Relaxed structures from a DFT study of an adatom of P on free-standing monolayer 2H-WS2

They can include metastable forms and reference structures, such as a clean host or a free molecule. Learned potentials proposed many of the starting structures, and made any amorphous part.

A slab (PS72W36, charge -1), relaxed in r2SCAN+rVV10:
109
Lattice="19.0199 0 0 -9.5099 16.4717 0 0 0 19" pbc="T T F"
S 0.001 1.848 6.934
S 15.849 1.848 6.935
S 6.325 12.802 6.934
S 9.525 12.802 6.934
S -7.909 15.548 6.934
S 4.74 15.548 6.935
S 3.168 1.829 6.96
S 6.34 1.828 6.965
S 9.51 1.828 6.965
S 12.683 1.829 6.96
S -1.585 4.577 6.966
S 1.584 4.581 6.962
S 4.754 4.576 6.965
S 7.925 4.575 6.966
S 11.097 4.576 6.965
S 14.266 4.581 6.963
S -3.168 7.323 6.971
S -0.001 7.323 6.971
S 3.168 7.322 6.969
S 6.339 7.321 6.965
S 9.512 7.321 6.965
S 12.683 7.322 6.969
S -4.752 10.066 6.971
S -1.585 10.066 6.974
S 1.583 10.066 6.971
S 4.75 10.064 6.963
S 7.925 10.069 6.96
S 11.101 10.064 6.962
S -6.338 12.81 6.966
S -3.168 12.809 6.971
S -0.001 12.809 6.971
S 3.169 12.81 6.966
S -4.75 15.553 6.963
S -1.585 15.554 6.969
S 1.581 15.553 6.963
S 7.925 15.557 6.958
W 0.024 0.013 8.486
W 6.339 -0.001 8.528
W 9.512 -0.001 8.528
W 15.827 0.013 8.486
W 1.576 2.745 8.517
W 4.753 2.744 8.524
W 7.925 2.744 8.527
W 11.097 2.744 8.524
W 14.275 2.745 8.517
W 17.435 2.731 8.514
W -3.17 5.49 8.529
W 0.001 5.49 8.529
W 3.169 5.489 8.528
W 6.339 5.491 8.527
W 9.511 5.491 8.527
W 12.682 5.49 8.528
W -4.753 8.236 8.533
W -1.585 8.235 8.535
W 1.584 8.236 8.534
W 4.755 8.238 8.528
W 7.925 8.238 8.524
W 11.095 8.238 8.528
W -6.34 10.98 8.529
W -3.17 10.981 8.535
W 0.001 10.981 8.535
W 3.171 10.98 8.529
W 6.335 10.989 8.517
W 9.515 10.989 8.517
W -4.754 13.727 8.529
W -1.585 13.725 8.534
W 1.585 13.727 8.529
W 4.767 13.733 8.514
W 7.925 13.7 8.487
W 11.083 13.733 8.514
W -6.344 16.463 8.517
W 3.175 16.463 8.517
S -0.003 1.808 10.079
S 3.162 1.825 10.08
S 6.337 1.83 10.089
S 9.513 1.83 10.089
S 12.689 1.825 10.08
S 15.854 1.808 10.079
S -1.585 4.56 10.084
S 1.583 4.568 10.089
S 4.754 4.573 10.089
S 7.925 4.575 10.089
S 11.097 4.573 10.089
S 14.268 4.569 10.089
S -3.17 7.317 10.096
S 0 7.317 10.096
S 3.172 7.32 10.092
S 6.342 7.323 10.089
S 9.509 7.323 10.089
S 12.679 7.32 10.092
S -4.757 10.068 10.096
S -1.585 10.066 10.098
S 1.588 10.067 10.096
S 4.76 10.071 10.089
S 7.925 10.076 10.08
S 11.091 10.072 10.089
S -6.353 12.819 10.084
S -3.173 12.813 10.096
S 0.003 12.813 10.096
S 3.184 12.819 10.084
S 6.358 12.825 10.079
S 9.493 12.825 10.079
S -7.945 15.564 10.079
S -4.762 15.558 10.089
S -1.585 15.558 10.092
S 1.592 15.558 10.089
S 4.776 15.564 10.079
S 7.925 15.556 10.109
P 7.927 15.557 12.066

A slab (PS72W36, charge -1, net moment 2 μB), relaxed in r2SCAN+rVV10:
109
Lattice="19.0199 0 0 -9.5099 16.4717 0 0 0 19" pbc="T T F"
S 0.002 1.838 6.938
S 3.17 1.828 6.948
S 6.341 1.829 6.948
S 9.51 1.829 6.948
S 12.68 1.828 6.948
S 15.848 1.838 6.938
S 1.586 4.578 6.947
S 4.755 4.575 6.946
S 7.925 4.573 6.946
S 11.096 4.575 6.947
S 14.264 4.578 6.947
S -3.169 7.322 6.949
S -0.001 7.322 6.949
S 3.169 7.32 6.947
S 6.34 7.319 6.944
S 9.51 7.319 6.944
S 12.682 7.32 6.947
S -4.753 10.066 6.949
S 1.584 10.066 6.949
S 4.751 10.063 6.944
S 7.925 10.063 6.942
S 11.1 10.063 6.945
S -6.338 12.811 6.95
S 3.169 12.811 6.95
S 6.327 12.801 6.928
S 9.524 12.801 6.928
S -7.918 15.556 6.944
S -4.752 15.555 6.949
S 1.583 15.555 6.949
S 4.748 15.556 6.944
S -1.585 4.574 6.95
S -1.585 10.065 6.951
S -3.168 12.811 6.951
S -0.001 12.811 6.951
S -1.584 15.554 6.95
S 7.925 15.559 6.972
W 0.021 0.023 8.505
W 6.342 0 8.509
W 9.509 0 8.51
W 15.829 0.024 8.505
W 1.582 2.747 8.506
W 4.756 2.745 8.507
W 7.925 2.744 8.507
W 11.095 2.745 8.507
W 14.268 2.747 8.507
W 17.435 2.74 8.507
W -3.17 5.492 8.508
W 0.001 5.492 8.508
W 3.171 5.491 8.507
W 6.341 5.491 8.506
W 9.51 5.491 8.506
W 12.68 5.491 8.507
W -4.754 8.236 8.509
W -1.585 8.235 8.51
W 1.585 8.236 8.508
W 4.756 8.234 8.505
W 7.925 8.234 8.503
W 11.095 8.234 8.506
W -6.339 10.98 8.507
W -3.17 10.981 8.511
W 0.001 10.981 8.511
W 3.17 10.98 8.507
W 6.338 10.981 8.501
W 9.513 10.981 8.501
W -4.753 13.726 8.51
W -1.584 13.725 8.511
W 1.584 13.726 8.51
W 4.762 13.725 8.505
W 7.926 13.683 8.48
W 11.089 13.724 8.505
W -6.336 16.469 8.508
W 3.167 16.469 8.508
S 7.925 15.538 10.045
S 0.001 1.835 10.072
S 3.171 1.83 10.066
S 6.341 1.831 10.068
S 9.51 1.831 10.068
S 12.68 1.83 10.067
S 15.849 1.835 10.072
S -1.585 4.572 10.067
S 1.587 4.577 10.067
S 4.756 4.576 10.066
S 7.925 4.575 10.066
S 11.095 4.576 10.067
S 14.264 4.577 10.067
S -3.169 7.321 10.069
S 0.001 7.321 10.069
S 3.172 7.32 10.067
S 6.342 7.321 10.065
S 9.509 7.321 10.065
S 12.679 7.32 10.067
S -4.756 10.066 10.07
S -1.585 10.064 10.07
S 1.587 10.066 10.069
S 4.757 10.065 10.065
S 7.925 10.065 10.061
S 11.094 10.065 10.065
S -6.344 12.811 10.066
S -3.169 12.811 10.072
S 0 12.811 10.072
S 3.175 12.811 10.066
S 6.348 12.809 10.063
S 9.503 12.809 10.063
S -7.92 15.557 10.069
S -4.753 15.557 10.07
S -1.585 15.556 10.07
S 1.584 15.557 10.07
S 4.751 15.557 10.069
P 7.924 15.592 12.072

A slab (PS72W36, charge -1), relaxed in HSE06:
109
Lattice="18.9535 0 0 -9.4768 16.4142 0 0 0 19" pbc="T T F"
S 0.001 1.842 6.941
S 15.794 1.842 6.941
S 6.303 12.757 6.94
S 9.492 12.757 6.941
S -7.881 15.493 6.94
S 4.723 15.494 6.941
S 3.157 1.823 6.966
S 6.318 1.822 6.971
S 9.477 1.822 6.971
S 12.638 1.823 6.965
S -1.579 4.561 6.971
S 1.579 4.565 6.969
S 4.737 4.56 6.971
S 7.897 4.56 6.972
S 11.057 4.56 6.971
S 14.216 4.565 6.968
S -3.158 7.297 6.976
S -0.001 7.297 6.976
S 3.157 7.296 6.975
S 6.317 7.296 6.971
S 9.478 7.296 6.971
S 12.638 7.297 6.975
S -4.736 10.031 6.976
S -1.579 10.031 6.979
S 1.577 10.031 6.976
S 4.734 10.029 6.969
S 7.898 10.033 6.966
S 11.061 10.029 6.969
S -6.316 12.766 6.971
S -3.157 12.764 6.976
S -0.001 12.764 6.976
S 3.157 12.765 6.971
S -4.734 15.499 6.968
S -1.579 15.5 6.975
S 1.575 15.499 6.968
S 7.897 15.502 6.959
W 0.021 0.012 8.487
W 6.317 -0.001 8.53
W 9.478 -0.001 8.529
W 15.774 0.012 8.487
W 1.571 2.735 8.518
W 4.737 2.734 8.526
W 7.897 2.735 8.529
W 11.058 2.734 8.526
W 14.224 2.736 8.518
W 17.374 2.723 8.515
W -3.159 5.471 8.53
W 0.001 5.471 8.53
W 3.158 5.471 8.53
W 6.317 5.472 8.529
W 9.478 5.472 8.529
W 12.637 5.471 8.53
W -4.737 8.208 8.534
W -1.579 8.207 8.536
W 1.579 8.208 8.535
W 4.739 8.209 8.53
W 7.897 8.21 8.526
W 11.056 8.209 8.53
W -6.318 10.943 8.53
W -3.159 10.943 8.536
W 0.001 10.943 8.536
W 3.159 10.943 8.53
W 6.314 10.951 8.519
W 9.481 10.951 8.519
W -4.738 13.679 8.53
W -1.579 13.677 8.534
W 1.579 13.679 8.53
W 4.749 13.685 8.515
W 7.897 13.654 8.487
W 11.045 13.685 8.515
W -6.322 16.407 8.518
W 3.164 16.407 8.518
S -0.004 1.8 10.075
S 3.151 1.818 10.077
S 6.315 1.824 10.086
S 9.48 1.824 10.086
S 12.644 1.819 10.076
S 15.799 1.801 10.075
S -1.579 4.544 10.08
S 1.577 4.552 10.085
S 4.737 4.557 10.086
S 7.898 4.559 10.086
S 11.058 4.557 10.086
S 14.218 4.552 10.085
S -3.159 7.292 10.092
S 0 7.292 10.092
S 3.161 7.294 10.089
S 6.32 7.298 10.086
S 9.475 7.298 10.086
S 12.634 7.294 10.089
S -4.741 10.033 10.092
S -1.579 10.031 10.094
S 1.583 10.033 10.092
S 4.743 10.037 10.085
S 7.897 10.041 10.077
S 11.052 10.037 10.085
S -6.331 12.774 10.08
S -3.162 12.768 10.092
S 0.003 12.768 10.092
S 3.172 12.774 10.08
S 6.336 12.782 10.075
S 9.459 12.782 10.075
S -7.919 15.51 10.075
S -4.746 15.503 10.085
S -1.579 15.504 10.089
S 1.587 15.503 10.085
S 4.76 15.51 10.075
S 7.897 15.502 10.107
P 7.898 15.503 12.06

A slab (PS72W36, charge -2, net moment 1 μB), relaxed in r2SCAN+rVV10:
109
Lattice="19.0199 0 0 -9.5099 16.4717 0 0 0 19" pbc="T T F"
S 3.182 1.823 6.93
S 15.838 1.823 6.93
S -1.583 4.588 6.932
S 1.585 4.589 6.93
S 7.913 15.549 6.931
S -7.913 15.55 6.932
S 0 1.829 6.959
S 6.343 1.827 6.955
S 9.51 1.827 6.96
S 12.679 1.826 6.955
S 4.751 4.572 6.954
S 7.926 4.573 6.956
S 11.096 4.574 6.956
S 14.269 4.572 6.952
S -3.168 7.324 6.954
S 0 7.318 6.959
S 3.17 7.323 6.955
S 6.339 7.321 6.956
S 9.51 7.32 6.957
S 12.683 7.32 6.956
S -4.753 10.066 6.96
S -1.583 10.066 6.962
S 1.584 10.067 6.962
S 4.753 10.066 6.96
S 7.925 10.066 6.956
S 11.096 10.068 6.956
S -6.335 12.81 6.955
S -3.168 12.812 6.962
S 0 12.81 6.965
S 3.169 12.811 6.962
S 6.337 12.811 6.955
S 9.51 12.815 6.952
S -4.756 15.556 6.959
S -1.583 15.554 6.962
S 1.585 15.555 6.962
S 4.756 15.556 6.958
W 3.158 0.009 8.507
W 6.339 0 8.518
W 9.51 -0.001 8.521
W 12.681 -0.001 8.518
W 15.863 0.007 8.507
W 4.748 2.735 8.508
W 7.924 2.744 8.517
W 11.097 2.744 8.517
W 14.272 2.737 8.508
W 1.608 2.758 8.485
W 17.412 2.756 8.486
W -3.16 5.489 8.508
W 0.002 5.474 8.507
W 3.158 5.489 8.508
W 6.339 5.489 8.513
W 9.511 5.489 8.515
W 12.684 5.488 8.513
W -4.753 8.233 8.517
W -1.586 8.234 8.518
W 1.586 8.234 8.518
W 4.754 8.234 8.517
W 7.924 8.236 8.515
W 11.097 8.236 8.515
W -6.34 10.983 8.517
W -3.168 10.981 8.522
W 0.001 10.979 8.523
W 3.17 10.981 8.521
W 6.34 10.982 8.517
W 9.51 10.984 8.513
W -7.921 13.734 8.508
W -4.756 13.726 8.518
W -1.586 13.727 8.523
W 1.586 13.726 8.523
W 4.756 13.727 8.518
W 7.922 13.735 8.508
W 9.509 16.445 8.486
S 0 1.829 10.105
S 3.152 1.837 10.072
S 6.334 1.832 10.075
S 9.51 1.831 10.078
S 12.688 1.83 10.075
S 15.868 1.837 10.072
S -1.581 4.555 10.07
S 1.583 4.556 10.072
S 4.747 4.57 10.067
S 7.924 4.575 10.075
S 11.098 4.576 10.074
S 14.273 4.57 10.068
S -3.168 7.314 10.076
S 0 7.305 10.071
S 3.169 7.313 10.075
S 6.339 7.318 10.075
S 9.51 7.32 10.074
S 12.682 7.317 10.074
S -4.757 10.064 10.077
S -1.584 10.062 10.081
S 1.586 10.063 10.082
S 4.757 10.064 10.078
S 7.928 10.067 10.075
S 11.094 10.069 10.074
S -6.344 12.815 10.076
S -3.173 12.813 10.082
S 0 12.81 10.083
S 3.174 12.812 10.082
S 6.345 12.817 10.075
S 9.51 12.819 10.068
S -7.94 15.569 10.07
S -4.768 15.563 10.072
S -1.586 15.558 10.082
S 1.588 15.558 10.081
S 4.767 15.563 10.072
S 7.94 15.568 10.072
P -0.001 1.828 12.07

A slab (PS72W36, charge -2, net moment 3 μB), relaxed in r2SCAN+rVV10:
109
Lattice="19.0199 0 0 -9.5099 16.4717 0 0 0 19" pbc="T T F"
S 3.185 1.824 6.926
S 6.345 1.83 6.942
S 9.512 1.829 6.939
S 12.679 1.83 6.943
S 15.84 1.826 6.929
S -1.585 4.584 6.94
S 1.587 4.588 6.933
S 4.757 4.576 6.941
S 7.927 4.576 6.94
S 11.097 4.576 6.941
S 14.267 4.576 6.944
S -3.169 7.325 6.945
S 0.001 7.32 6.945
S 3.172 7.326 6.943
S 6.342 7.323 6.939
S 9.512 7.323 6.942
S 12.682 7.322 6.941
S -4.752 10.067 6.946
S -1.584 10.067 6.946
S 1.586 10.067 6.945
S 4.756 10.068 6.943
S 7.927 10.068 6.944
S 11.097 10.068 6.944
S -6.337 12.812 6.947
S -3.168 12.811 6.945
S 0.001 12.812 6.946
S 3.171 12.811 6.943
S 6.341 12.812 6.946
S 9.512 12.814 6.946
S -7.923 15.555 6.949
S -4.756 15.556 6.948
S -1.583 15.556 6.944
S 1.586 15.556 6.944
S 4.759 15.557 6.949
S 7.925 15.555 6.946
S 0.001 1.829 6.981
W 3.172 0.012 8.504
W 6.342 -0.001 8.501
W 9.512 0.003 8.501
W 12.679 -0.001 8.502
W 15.853 0.011 8.505
W 4.753 2.74 8.497
W 7.932 2.746 8.498
W 11.091 2.745 8.499
W 14.271 2.741 8.5
W 1.634 2.759 8.486
W 17.391 2.752 8.495
W -3.169 5.494 8.501
W 0.004 5.489 8.502
W 3.17 5.494 8.498
W 6.343 5.495 8.497
W 9.511 5.491 8.498
W 12.681 5.495 8.499
W -1.58 8.237 8.503
W 1.583 8.235 8.502
W 4.761 8.237 8.5
W 7.924 8.235 8.499
W 11.1 8.236 8.5
W 14.262 8.236 8.502
W -6.338 10.981 8.503
W -3.167 10.984 8.504
W 0.001 10.981 8.503
W 3.172 10.984 8.502
W 6.34 10.981 8.501
W 9.512 10.985 8.502
W -7.923 13.723 8.506
W -4.749 13.725 8.505
W -1.586 13.725 8.503
W 1.59 13.726 8.503
W 4.752 13.724 8.503
W 7.926 13.725 8.505
W 9.507 16.445 8.516
S 0.007 1.85 10.041
S 3.175 1.835 10.065
S 6.343 1.833 10.055
S 9.511 1.831 10.059
S 12.679 1.832 10.057
S 15.845 1.832 10.069
S -1.588 4.578 10.061
S 1.593 4.576 10.059
S 4.759 4.576 10.053
S 7.926 4.577 10.055
S 11.096 4.577 10.056
S 14.264 4.576 10.057
S -3.17 7.323 10.06
S 0.002 7.318 10.06
S 3.174 7.323 10.057
S 6.342 7.32 10.058
S 9.511 7.321 10.056
S 12.68 7.321 10.06
S -4.753 10.066 10.06
S -1.583 10.066 10.062
S 1.587 10.066 10.06
S 4.756 10.065 10.059
S 7.927 10.065 10.057
S 11.096 10.065 10.059
S -6.336 12.809 10.062
S -3.167 12.811 10.064
S 0.002 12.812 10.06
S 3.17 12.811 10.062
S 6.339 12.809 10.061
S 9.511 12.81 10.063
S 7.917 15.549 10.069
S -7.915 15.55 10.068
S -4.754 15.559 10.06
S -1.582 15.558 10.059
S 1.585 15.557 10.059
S 4.757 15.558 10.059
P 0 1.769 12.074

A slab (PS72W36, net moment 1 μB), relaxed in r2SCAN+rVV10:
109
Lattice="19.0199 0 0 -9.5099 16.4717 0 0 0 19" pbc="T T F"
S 0.003 1.848 6.962
S 3.171 1.829 6.982
S 6.34 1.828 6.983
S 9.509 1.828 6.983
S 12.679 1.829 6.981
S 15.847 1.851 6.961
S -1.585 4.58 6.983
S 1.586 4.581 6.98
S 4.755 4.575 6.981
S 7.925 4.573 6.98
S 11.095 4.575 6.98
S 14.264 4.581 6.98
S -3.17 7.325 6.982
S 0 7.325 6.983
S 3.168 7.321 6.982
S 6.338 7.318 6.98
S 9.512 7.318 6.979
S 12.682 7.321 6.981
S -4.752 10.067 6.984
S -1.585 10.068 6.987
S 1.583 10.068 6.986
S 4.75 10.062 6.982
S 7.925 10.061 6.975
S 11.1 10.062 6.981
S -6.335 12.811 6.986
S -3.169 12.812 6.988
S 0 12.812 6.989
S 3.166 12.811 6.987
S 6.317 12.802 6.971
S 9.535 12.8 6.968
S -7.92 15.552 6.979
S -4.751 15.554 6.983
S -1.585 15.555 6.986
S 1.581 15.554 6.984
S 4.75 15.551 6.981
S 7.925 15.555 7.01
W 0.015 0.036 8.536
W 6.341 -0.001 8.548
W 9.509 -0.001 8.548
W 15.835 0.04 8.536
W 1.582 2.749 8.54
W 4.755 2.746 8.544
W 7.925 2.745 8.545
W 11.095 2.746 8.543
W 14.268 2.748 8.54
W 17.434 2.739 8.538
W -3.172 5.496 8.544
W 0.002 5.495 8.544
W 3.171 5.491 8.545
W 6.34 5.489 8.543
W 9.509 5.489 8.543
W 12.679 5.491 8.544
W -4.755 8.237 8.546
W -1.585 8.236 8.548
W 1.585 8.237 8.547
W 4.754 8.234 8.544
W 7.925 8.233 8.54
W 11.096 8.233 8.543
W -6.337 10.98 8.547
W -3.169 10.981 8.55
W 3.168 10.98 8.549
W 6.34 10.976 8.539
W 9.51 10.976 8.538
W -4.754 13.728 8.55
W 4.753 13.719 8.549
W 7.929 13.681 8.533
W 11.095 13.719 8.547
W -6.337 16.468 8.543
W 3.166 16.469 8.543
W 0 10.981 8.551
W -1.585 13.726 8.551
W 1.585 13.728 8.551
S -0.002 1.836 10.11
S 3.169 1.83 10.104
S 6.339 1.831 10.108
S 9.511 1.832 10.108
S 12.681 1.831 10.104
S 15.851 1.838 10.111
S -1.585 4.573 10.102
S 1.585 4.577 10.106
S 4.756 4.575 10.107
S 7.925 4.575 10.107
S 11.094 4.575 10.107
S 14.265 4.577 10.105
S -3.17 7.321 10.11
S 0 7.321 10.11
S 3.171 7.32 10.109
S 6.341 7.319 10.105
S 9.51 7.319 10.105
S 12.679 7.32 10.108
S -4.755 10.065 10.112
S -1.585 10.065 10.113
S 1.585 10.065 10.113
S 4.758 10.064 10.107
S 7.925 10.061 10.103
S 11.093 10.064 10.105
S -6.34 12.81 10.111
S -3.17 12.811 10.113
S 0 12.811 10.114
S 3.17 12.81 10.114
S 6.341 12.8 10.109
S 9.512 12.801 10.11
P 7.916 15.502 10.09
S -7.928 15.562 10.103
S -4.755 15.558 10.112
S -1.585 15.558 10.112
S 1.585 15.559 10.112
S 4.758 15.564 10.104
S 7.92 15.515 12.039

A slab (PS72W36, net moment 1 μB), relaxed in HSE06:
109
Lattice="18.9535 0 0 -9.4768 16.4142 0 0 0 19" pbc="T T F"
S 0.003 1.839 6.961
S 3.159 1.822 6.977
S 6.318 1.822 6.976
S 9.477 1.822 6.976
S 12.636 1.823 6.977
S 15.792 1.839 6.961
S -1.579 4.563 6.976
S 1.581 4.563 6.974
S 4.739 4.558 6.973
S 7.898 4.557 6.973
S 11.057 4.558 6.973
S 14.214 4.564 6.974
S -3.159 7.299 6.975
S 0 7.299 6.974
S 3.157 7.295 6.973
S 6.317 7.292 6.971
S 9.479 7.292 6.972
S 12.638 7.295 6.975
S -4.736 10.033 6.978
S -1.579 10.033 6.978
S 1.578 10.033 6.976
S 4.734 10.027 6.974
S 7.898 10.026 6.97
S 11.062 10.027 6.975
S -6.315 12.768 6.983
S -3.159 12.767 6.981
S 0 12.768 6.98
S 3.157 12.768 6.981
S 6.295 12.757 6.967
S 9.501 12.757 6.968
S -7.896 15.499 6.981
S -4.736 15.5 6.979
S -1.579 15.501 6.979
S 1.578 15.501 6.978
S 4.737 15.5 6.98
S 7.898 15.502 7.014
W 0.014 0.039 8.535
W 6.319 -0.001 8.537
W 9.477 -0.001 8.536
W 15.781 0.039 8.535
W 1.577 2.74 8.532
W 4.739 2.736 8.533
W 7.898 2.735 8.533
W 11.056 2.736 8.533
W 14.218 2.74 8.532
W 17.374 2.732 8.531
W -3.161 5.476 8.533
W 0.002 5.476 8.532
W 3.16 5.472 8.532
W 6.318 5.47 8.53
W 9.477 5.47 8.531
W 12.635 5.472 8.533
W -4.738 8.208 8.535
W -1.579 8.208 8.534
W 1.579 8.208 8.533
W 4.737 8.204 8.531
W 7.898 8.203 8.529
W 11.058 8.204 8.532
W -6.315 10.941 8.537
W -3.158 10.943 8.538
W 0 10.943 8.537
W 3.157 10.942 8.535
W 6.317 10.936 8.529
W 9.479 10.936 8.53
W 7.898 13.631 8.53
W -4.737 13.68 8.54
W -1.579 13.678 8.539
W 1.579 13.68 8.539
W 4.739 13.671 8.54
W 11.056 13.671 8.542
W -6.313 16.412 8.535
W 3.155 16.412 8.534
S -0.001 1.836 10.1
S 3.159 1.826 10.091
S 6.318 1.825 10.092
S 9.477 1.825 10.092
S 12.636 1.825 10.091
S 15.796 1.836 10.1
S -1.579 4.56 10.087
S 1.58 4.563 10.09
S 4.739 4.56 10.09
S 7.898 4.559 10.09
S 11.056 4.56 10.091
S 14.215 4.563 10.091
S -3.158 7.296 10.093
S 0.001 7.296 10.092
S 3.16 7.294 10.09
S 6.318 7.293 10.088
S 9.476 7.293 10.089
S 12.636 7.294 10.092
S -4.737 10.03 10.096
S -1.579 10.03 10.095
S 1.58 10.03 10.094
S 4.739 10.026 10.09
S 7.897 10.023 10.088
S 11.056 10.026 10.091
S -6.316 12.764 10.099
S -3.158 12.766 10.098
S 0 12.766 10.097
S 3.158 12.764 10.097
S 6.315 12.751 10.098
S 9.479 12.751 10.099
P 7.897 15.437 10.09
S -7.896 15.509 10.093
S -4.737 15.504 10.098
S -1.579 15.503 10.096
S 1.579 15.504 10.097
S 4.737 15.508 10.092
S 7.899 15.457 12.039

A slab (PS72W36, charge +1, net moment 2 μB), relaxed in rev-vdW-DF2:
109
Lattice="19.0394 0 0 -9.5197 16.4886 0 0 0 19" pbc="T T F"
S 3.181 1.834 6.908
S 6.348 1.834 6.909
S 9.52 1.833 6.906
S 12.691 1.834 6.909
S 15.858 1.834 6.909
S -1.592 4.585 6.908
S 1.592 4.585 6.908
S 4.763 4.582 6.909
S 7.934 4.581 6.905
S 11.105 4.581 6.905
S 14.277 4.582 6.909
S -3.176 7.329 6.909
S 0 7.325 6.913
S 3.176 7.329 6.908
S 6.348 7.329 6.905
S 9.52 7.328 6.904
S 12.691 7.329 6.905
S -4.761 10.076 6.906
S -1.587 10.075 6.907
S 1.587 10.075 6.907
S 4.76 10.076 6.906
S 7.934 10.075 6.906
S 11.106 10.075 6.906
S -6.347 12.822 6.909
S -3.175 12.825 6.908
S 0 12.825 6.907
S 3.175 12.825 6.908
S 6.347 12.822 6.909
S 9.52 12.822 6.909
S -7.931 15.565 6.909
S -4.763 15.574 6.913
S -1.587 15.574 6.907
S 1.587 15.574 6.907
S 4.763 15.574 6.913
S 7.931 15.565 6.909
S 0 1.832 6.95
W 3.168 0.003 8.491
W 6.347 0.002 8.485
W 9.52 0.001 8.483
W 12.692 0.002 8.485
W 15.871 0.003 8.491
W 1.624 2.769 8.489
W 4.767 2.751 8.487
W 7.935 2.75 8.483
W 11.104 2.75 8.483
W 14.272 2.751 8.488
W 17.416 2.77 8.489
W 0 5.491 8.491
W 3.179 5.501 8.487
W 6.35 5.498 8.483
W 9.52 5.498 8.481
W 12.689 5.498 8.483
W 15.861 5.501 8.488
W -1.589 8.244 8.485
W 1.589 8.244 8.485
W 4.763 8.245 8.483
W 7.934 8.244 8.482
W 11.105 8.244 8.482
W 14.276 8.245 8.483
W -3.174 10.992 8.483
W 0 10.992 8.483
W 3.174 10.992 8.483
W 6.347 10.989 8.483
W 9.52 10.988 8.484
W 12.692 10.989 8.483
W -4.761 13.739 8.485
W -1.587 13.741 8.483
W 1.587 13.741 8.483
W 4.761 13.739 8.485
W 7.932 13.734 8.488
W 11.108 13.733 8.488
W 9.519 16.446 8.489
S 0 1.832 10.009
S 3.191 1.832 10.07
S 6.354 1.833 10.061
S 9.519 1.833 10.059
S 12.685 1.833 10.061
S 15.848 1.833 10.07
S -1.595 4.596 10.07
S 1.596 4.596 10.07
S 4.768 4.585 10.063
S 7.936 4.582 10.059
S 11.103 4.582 10.059
S 14.271 4.585 10.063
S -3.178 7.334 10.061
S 0 7.33 10.061
S 3.178 7.334 10.061
S 6.349 7.33 10.059
S 9.52 7.328 10.058
S 12.69 7.33 10.059
S -4.761 10.076 10.059
S -1.587 10.078 10.059
S 1.587 10.077 10.059
S 4.76 10.076 10.059
S 7.933 10.073 10.059
S 11.106 10.073 10.059
S -6.344 12.817 10.061
S -3.172 12.824 10.059
S 0 12.825 10.058
S 3.172 12.824 10.059
S 6.344 12.817 10.061
S 9.52 12.815 10.063
S -7.924 15.557 10.07
S -4.759 15.571 10.061
S -1.586 15.572 10.059
S 1.586 15.572 10.059
S 4.758 15.572 10.061
S 7.924 15.557 10.071
P -0.002 1.831 12.096

A slab (PS72W36, net moment 1 μB), relaxed in rev-vdW-DF2:
109
Lattice="19.0394 0 0 -9.5197 16.4886 0 0 0 19" pbc="T T F"
S 0.003 1.837 6.921
S 3.172 1.832 6.93
S 6.346 1.832 6.929
S 9.519 1.832 6.928
S 12.692 1.833 6.925
S 15.865 1.847 6.908
S -1.585 4.581 6.931
S 1.587 4.583 6.929
S 4.76 4.58 6.929
S 7.933 4.58 6.928
S 11.106 4.581 6.927
S 14.279 4.585 6.927
S -3.172 7.33 6.931
S 0 7.329 6.932
S 3.172 7.328 6.931
S 6.346 7.327 6.928
S 9.52 7.328 6.927
S 12.694 7.329 6.929
S -4.758 10.077 6.931
S -1.586 10.077 6.933
S 1.585 10.076 6.932
S 4.756 10.073 6.927
S 7.934 10.075 6.925
S 11.11 10.074 6.927
S -6.345 12.826 6.931
S -3.172 12.824 6.932
S 0 12.824 6.932
S 3.172 12.824 6.93
S 6.336 12.815 6.911
S 9.533 12.814 6.907
S -7.927 15.573 6.921
S -4.757 15.572 6.929
S -1.587 15.572 6.931
S 1.583 15.572 6.927
S 4.748 15.569 6.914
S 7.937 15.576 6.943
W 0.021 0.014 8.502
W 6.347 0.001 8.505
W 9.52 0.001 8.504
W 12.691 -0.001 8.499
W 15.843 0.027 8.479
W 4.76 2.748 8.504
W 7.933 2.748 8.504
W 11.106 2.749 8.502
W 17.45 2.741 8.501
W 1.584 2.752 8.503
W 14.283 2.75 8.498
W -3.174 5.497 8.504
W 0.002 5.497 8.506
W 3.174 5.496 8.506
W 6.347 5.496 8.504
W 9.52 5.496 8.503
W 12.693 5.497 8.503
W -4.759 8.245 8.506
W -1.587 8.244 8.508
W 1.586 8.245 8.508
W 4.76 8.244 8.504
W 7.934 8.243 8.502
W 11.106 8.244 8.503
W -6.347 10.992 8.504
W -3.173 10.993 8.508
W 0.001 10.993 8.508
W 3.174 10.992 8.505
W 6.345 10.991 8.498
W 9.523 10.994 8.498
W -4.759 13.742 8.506
W -1.586 13.74 8.507
W 1.586 13.742 8.505
W 4.766 13.743 8.497
W 7.942 13.705 8.475
W 11.099 13.741 8.5
W -6.345 16.485 8.503
S 0.001 1.836 10.082
S 3.173 1.832 10.078
S 6.347 1.833 10.08
S 9.521 1.833 10.079
S 12.694 1.832 10.074
S 15.865 1.827 10.077
S -1.588 4.575 10.078
S 1.587 4.581 10.082
S 4.761 4.58 10.08
S 7.934 4.58 10.079
S 11.107 4.58 10.078
S 14.279 4.579 10.078
S -3.174 7.327 10.082
S 0 7.328 10.083
S 3.175 7.328 10.081
S 6.348 7.328 10.079
S 9.519 7.328 10.078
S 12.692 7.328 10.079
S -4.761 10.077 10.082
S -1.587 10.076 10.083
S 1.588 10.077 10.083
S 4.762 10.077 10.078
S 7.933 10.077 10.074
S 11.105 10.077 10.078
S -6.352 12.826 10.077
S -3.174 12.825 10.083
S 0.002 12.826 10.083
S 3.18 12.828 10.076
S 6.355 12.824 10.072
S 9.513 12.826 10.076
S -7.929 15.572 10.082
S -4.759 15.573 10.081
S -1.586 15.574 10.081
S 1.588 15.574 10.079
S 4.763 15.579 10.072
S 7.921 15.563 10.055
P 7.994 15.608 12.093
